Relaxed structures: P42/nmc ZrO2(001) on I41/a CaMoO4(001)

2 cells of ZrO2(001) on 1 of CaMoO4(001), with [1-10] along [100]; the film is strained by +2.4% and +2.4% in the plane and −0.8% along its normal. The learned potential PET-MAD placed the film on the substrate, for up to three pairs of terminations. DFT then relaxed up to 6 Å on each side of the interface, with the rest of the substrate held and the rest of the film rigid, and the same atoms of each slab alone.

The interface (7 Ca, 7 Mo, 56 O and 14 Zr atoms), relaxed in r2SCAN+rVV10:
84
Lattice="5.2092 0 0 0 5.2092 0 0 0 50.4" pbc="T T F"
O 4.327 1.164 6.615
O 0.876 4.057 6.613
Mo 5.205 0.004 7.588
Ca 2.602 2.605 7.641
O 1.283 0.893 8.492
O 3.923 4.317 8.491
O 3.955 1.758 9.427
O 1.255 3.451 9.429
Ca 2.603 0 10.365
Mo 0 2.604 10.369
O 0.802 1.357 11.341
O 4.406 3.852 11.341
O 3.404 1.343 12.25
O 1.805 3.866 12.25
Ca 0 0 13.218
Mo 2.605 2.605 13.218
O 1.343 1.805 14.186
O 3.866 3.404 14.186
O 3.866 0.799 15.076
O 1.343 4.41 15.076
Mo 2.605 0 16.044
Ca 0 2.605 16.044
O 1.805 1.262 17.012
O 3.404 3.947 17.012
O 4.41 1.262 17.903
O 0.799 3.947 17.903
Mo 0 0 18.871
Ca 2.605 2.605 18.871
O 1.262 0.799 19.838
O 3.947 4.41 19.838
O 3.933 1.811 20.736
O 1.275 3.391 20.738
Mo 5.208 2.599 21.693
Ca 2.601 5.203 21.707
O 0.759 1.308 22.645
O 4.435 3.885 22.639
O 3.375 1.426 23.602
O 1.811 3.747 23.596
Ca 5.197 5.2 24.518
Mo 2.592 2.588 24.671
O 1.372 1.544 25.545
O 3.84 3.607 25.512
O 1.235 3.998 26.244
O 3.939 1.141 26.28
Zr 2.597 0.002 27.239
Zr 0.017 2.624 27.155
O 1.115 1.149 28.143
O 3.73 3.713 28.131
O 0.956 3.572 28.905
O 3.522 0.926 28.967
Zr 2.029 2.052 29.902
Zr 4.654 4.64 29.887
O 0.747 0.772 30.858
O 3.366 3.383 30.854
O 3.317 0.784 31.49
O 0.733 3.37 31.46
Zr 4.6 2.105 32.463
Zr 1.996 4.71 32.463
O 0.698 0.807 33.474
O 3.303 3.412 33.474
O 3.304 0.807 34.033
O 0.699 3.411 34.033
Zr 1.996 2.105 35.045
Zr 4.6 4.71 35.045
O 0.696 0.802 36.056
O 3.301 3.406 36.056
O 3.299 0.802 36.614
O 0.695 3.407 36.614
Zr 4.6 2.105 37.625
Zr 1.996 4.71 37.625
O 0.707 0.816 38.598
O 3.311 3.421 38.598
O 3.305 0.806 39.254
O 0.701 3.411 39.254
Zr 1.981 2.092 40.224
Zr 4.586 4.697 40.224
O 0.696 0.779 41.155
O 3.301 3.384 41.155
O 3.307 0.772 41.947
O 0.702 3.376 41.947
Zr 4.607 2.076 42.836
Zr 2.002 4.681 42.836
O 0.7 0.776 43.743
O 3.304 3.38 43.743

The strained slab of P42/nmc ZrO2(001) alone (28 O and 14 Zr atoms), relaxed in r2SCAN+rVV10:
42
Lattice="5.2092 0 0 0 5.2092 0 0 0 30.72" pbc="T T F"
O 4.109 1.274 6.624
O 1.505 3.879 6.623
Zr 2.857 0.023 7.487
Zr 0.253 2.628 7.486
O 1.354 1.126 8.333
O 3.96 3.731 8.332
O 3.666 0.837 9.333
O 1.063 3.443 9.332
Zr 2.139 1.898 10.236
Zr 4.745 4.502 10.234
O 0.817 0.653 11.168
O 3.424 3.258 11.168
O 3.341 0.699 11.858
O 0.739 3.302 11.857
Zr 4.546 2.097 12.829
Zr 1.941 4.702 12.829
O 0.643 0.799 13.84
O 3.248 3.403 13.84
O 3.249 0.798 14.399
O 0.645 3.403 14.399
Zr 1.941 2.097 15.411
Zr 4.545 4.702 15.411
O 0.642 0.793 16.423
O 3.246 3.398 16.423
O 3.245 0.794 16.98
O 0.64 3.399 16.98
Zr 4.546 2.097 17.991
Zr 1.941 4.702 17.991
O 0.652 0.808 18.964
O 3.257 3.413 18.964
O 3.251 0.798 19.62
O 0.646 3.403 19.62
Zr 1.926 2.084 20.59
Zr 4.531 4.688 20.59
O 0.642 0.771 21.521
O 3.246 3.375 21.521
O 3.252 0.763 22.313
O 0.648 3.368 22.313
Zr 4.552 2.068 23.202
Zr 1.948 4.672 23.202
O 0.645 0.767 24.11
O 3.25 3.372 24.11
